Relaxed structures: P3121 Te(10-10) on R-3m SrNiF6(11-20)

3 cells of Te(10-10) on 3 of SrNiF6(11-20), with [1-210] along [1-10-1]; the film is strained by +3.5% and −2.5% in the plane and +0.5% along its normal. The learned potential PET-MAD placed the film on the substrate, for up to three pairs of terminations. DFT then relaxed up to 6 Å on each side of the interface, with the rest of the substrate held and the rest of the film rigid, and the same atoms of each slab alone.

The strained slab of P3121 Te(10-10) alone (Te54), relaxed in r2SCAN+rVV10:
54
Lattice="4.623 0 0 0.1812 17.4173 0 0 0 34.56" pbc="T T F"
Te 0.072 0.194 6.539
Te 0.133 6 6.54
Te 0.193 11.806 6.54
Te 2.984 2.166 7.493
Te 3.045 7.971 7.494
Te 3.106 13.777 7.493
Te 0.156 4.078 8.569
Te 0.217 9.884 8.568
Te 0.277 15.69 8.568
Te 2.403 0.23 10.424
Te 2.464 6.036 10.424
Te 2.524 11.842 10.424
Te 0.604 2.163 11.46
Te 0.665 7.968 11.46
Te 0.725 13.774 11.46
Te 2.437 4.083 12.477
Te 2.497 9.889 12.477
Te 2.557 15.695 12.477
Te 0.089 0.224 14.288
Te 0.15 6.029 14.288
Te 0.21 11.835 14.288
Te 2.916 2.163 15.348
Te 2.976 7.968 15.348
Te 3.037 13.774 15.348
Te 0.125 4.083 16.366
Te 0.186 9.889 16.366
Te 0.246 15.695 16.366
Te 2.401 0.224 18.176
Te 2.461 6.029 18.176
Te 2.522 11.835 18.176
Te 0.604 2.163 19.236
Te 0.665 7.968 19.236
Te 0.725 13.774 19.236
Te 2.437 4.083 20.254
Te 2.497 9.889 20.254
Te 2.557 15.695 20.254
Te 0.089 0.224 22.064
Te 0.15 6.029 22.064
Te 0.21 11.835 22.064
Te 2.916 2.163 23.124
Te 2.976 7.968 23.124
Te 3.037 13.774 23.124
Te 0.102 4.089 24.129
Te 0.162 9.895 24.129
Te 0.223 15.701 24.129
Te 2.345 0.251 25.991
Te 2.405 6.057 25.991
Te 2.465 11.863 25.991
Te 0.574 2.164 27.133
Te 0.635 7.97 27.133
Te 0.695 13.776 27.133
Te 2.275 4.137 28.047
Te 2.335 9.943 28.047
Te 2.396 15.749 28.047
